Relaxed surfaces of Y4LuCo4Al3 (Pmc21)

Miller indices refer to the conventional cell with roughly a = 4.6 Å, b = 13.4 Å, c = 7.5 Å. A slab's termination, or an adsorbate's site, needn't be the most stable one. Unless it was free, the lattice is the bulk crystal's, which may come from another functional.

A (021) slab (18 Al, 24 Co, 6 Lu and 24 Y atoms, net moment 0.8 μB), relaxed in r2SCAN with the first 24 atoms held:
72
Lattice="4.6189 0 0 0 20.137 0 0 0 29.0071" pbc="T T F"
Y 0 8.037 12.649
Lu 0 17.756 12.766
Y 0 1.245 12.908
Y 2.309 3.4 12.877
Al 0 11.258 12.871
Y 2.309 13.275 13.111
Co 2.309 6.31 13.37
Co 2.309 16.213 13.398
Co 2.309 10.623 14.023
Co 2.309 0.546 14.19
Y 0 5.119 14.214
Al 0 15.143 14.163
Al 2.309 18.33 14.726
Al 2.309 8.255 14.848
Co 0 12.797 14.833
Co 0 2.627 15.129
Co 0 7.486 15.326
Co 0 17.273 15.462
Lu 0 10.177 15.629
Al 2.309 2.243 15.948
Y 0 0.034 15.99
Al 2.309 12.191 15.969
Y 2.309 15.619 16.138
Y 2.309 5.341 16.358
Lu 0 11.502 7.615
Y 0 2.6 7.843
Y 0 14.93 7.779
Al 0 5.647 8.015
Y 2.309 7.777 8.112
Y 2.309 17.503 8.116
Co 2.309 0.756 8.489
Co 2.309 10.478 8.697
Y 0 19.561 8.946
Co 2.309 4.99 9.013
Co 2.309 15.079 9.245
Al 0 9.381 9.346
Al 2.309 12.719 9.575
Co 0 16.96 9.784
Al 2.309 2.667 9.922
Co 0 7.1 9.896
Co 0 1.75 10.301
Co 0 11.651 10.35
Lu 0 4.509 10.698
Al 2.309 6.538 10.955
Y 0 14.546 11.005
Al 2.309 16.699 11.01
Y 2.309 10.026 11.215
Y 2.309 19.876 11.204
Y 0 13.444 17.589
Lu 0 3.232 17.741
Y 2.309 9.114 17.777
Y 0 6.893 17.942
Al 0 16.88 17.889
Y 2.309 18.945 18
Co 2.309 1.698 18.401
Co 2.309 11.894 18.548
Co 2.309 16.38 18.99
Al 0 0.592 19.08
Co 2.309 6.274 19.33
Al 2.309 14.101 19.505
Al 2.309 3.846 19.69
Y 0 10.531 19.661
Co 0 18.406 19.842
Co 0 7.98 20.225
Co 0 2.709 20.32
Co 0 13.062 20.278
Lu 0 15.673 20.624
Al 2.309 8.266 20.787
Al 2.309 17.941 20.782
Y 2.309 0.979 20.986
Y 0 5.61 21.014
Y 2.309 12.186 21.591

A (011) slab (12 Al, 16 Co, 4 Lu and 16 Y atoms, net moment 1.5 μB), relaxed in r2SCAN with the first 16 atoms held:
48
Lattice="4.6189 0 0 0 15.3483 0 0 0 28.3188" pbc="T T F"
Co 0 13.549 11.969
Y 2.309 11.185 12.246
Lu 0 8.745 12.894
Co 2.309 7.08 12.988
Lu 0 0.646 13.132
Co 0 3.383 13.233
Al 0 5.819 13.364
Al 2.309 2.44 14.11
Y 0 12.127 14.209
Al 2.309 8.649 14.934
Y 2.309 14.174 14.882
Co 2.309 11.048 15.194
Co 0 7.41 15.285
Y 2.309 5.626 15.386
Y 0 3.284 16.177
Co 2.309 1.417 16.295
Y 0 7.114 7.276
Y 2.309 9.931 8.234
Al 2.309 5.065 8.458
Co 2.309 7.374 8.719
Co 0 3.961 8.824
Y 2.309 2.148 8.936
Co 0 8.814 9.562
Y 0 14.899 9.826
Co 2.309 13 9.859
Y 0 11.483 10.052
Y 0 6.338 10.358
Al 0 2.583 10.88
Al 2.309 8.432 10.858
Co 2.309 1.623 11.717
Y 2.309 4.403 11.808
Al 2.309 14.446 11.82
Y 0 9.999 16.707
Co 0 12.626 16.696
Y 0 15.226 16.919
Al 0 6.198 17.399
Al 2.309 12.301 17.381
Y 2.309 8.068 18.082
Al 2.309 3 18.174
Co 2.309 5.37 18.321
Co 0 1.857 18.515
Co 2.309 10.603 19.274
Lu 0 12.351 19.304
Y 2.309 0.389 19.378
Co 0 6.966 19.641
Lu 0 4.246 19.678
Al 0 9.333 19.839
Al 2.309 6.493 20.485

A (031) slab (18 Al, 24 Co, 6 Lu and 24 Y atoms, net moment 1.5 μB), relaxed in r2SCAN with the first 30 atoms held:
72
Lattice="4.6189 0 0 0 26.2434 0 0 0 27.9929" pbc="T T F"
Y 2.309 23.18 11.919
Lu 0 4.868 12.037
Y 0 12.506 12.031
Al 2.309 15.706 12.055
Al 2.309 19.783 12.406
Lu 0 17.741 12.456
Co 0 15.042 12.671
Co 2.309 8.013 12.878
Co 2.309 3.473 12.951
Y 2.309 0.534 13.23
Co 0 10.234 13.403
Al 0 24.752 13.378
Y 0 21.548 13.774
Al 0 2.569 13.907
Al 2.309 5.805 13.852
Y 2.309 13.133 14.092
Al 2.309 10.014 14.281
Co 2.309 24.348 14.63
Y 0 7.853 14.743
Co 0 4.907 14.776
Co 2.309 19.989 14.81
Y 2.309 17.039 14.881
Co 0 0.394 15.012
Y 0 14.93 15.322
Y 2.309 3.412 15.755
Lu 0 11.343 15.873
Y 0 18.981 15.867
Al 2.309 22.181 15.892
Al 2.309 0.015 16.242
Lu 0 24.216 16.292
Y 0 2.815 7.698
Lu 0 25.238 8.394
Co 2.309 1.493 8.958
Co 2.309 23.525 9.232
Y 2.309 5.894 9.353
Y 2.309 20.503 9.41
Co 0 4.164 9.679
Al 0 18.398 9.668
Al 0 22.553 9.914
Y 0 15.305 10.039
Al 2.309 25.694 10.253
Al 2.309 3.328 10.532
Co 2.309 17.911 10.745
Y 0 1.437 10.861
Co 0 24.812 10.948
Co 2.309 13.575 11.015
Co 0 20.339 11.135
Y 2.309 10.404 11.295
Y 0 8.047 11.381
Co 2.309 9.88 16.796
Co 2.309 14.445 16.785
Co 0 21.567 16.926
Y 2.309 6.98 16.951
Al 0 4.965 17.215
Co 0 16.685 17.285
Y 0 1.639 17.598
Al 0 8.947 17.646
Al 2.309 12.203 17.718
Al 2.309 16.64 17.902
Y 2.309 19.884 17.919
Co 2.309 4.525 18.454
Co 0 11.234 18.503
Y 0 14.249 18.548
Y 2.309 23.382 18.513
Co 2.309 0.083 18.708
Co 0 6.818 18.864
Y 2.309 9.634 19.467
Al 2.309 2.358 19.655
Al 2.309 6.485 19.857
Lu 0 4.344 20.075
Y 0 25.484 20.092
Co 0 1.626 20.225
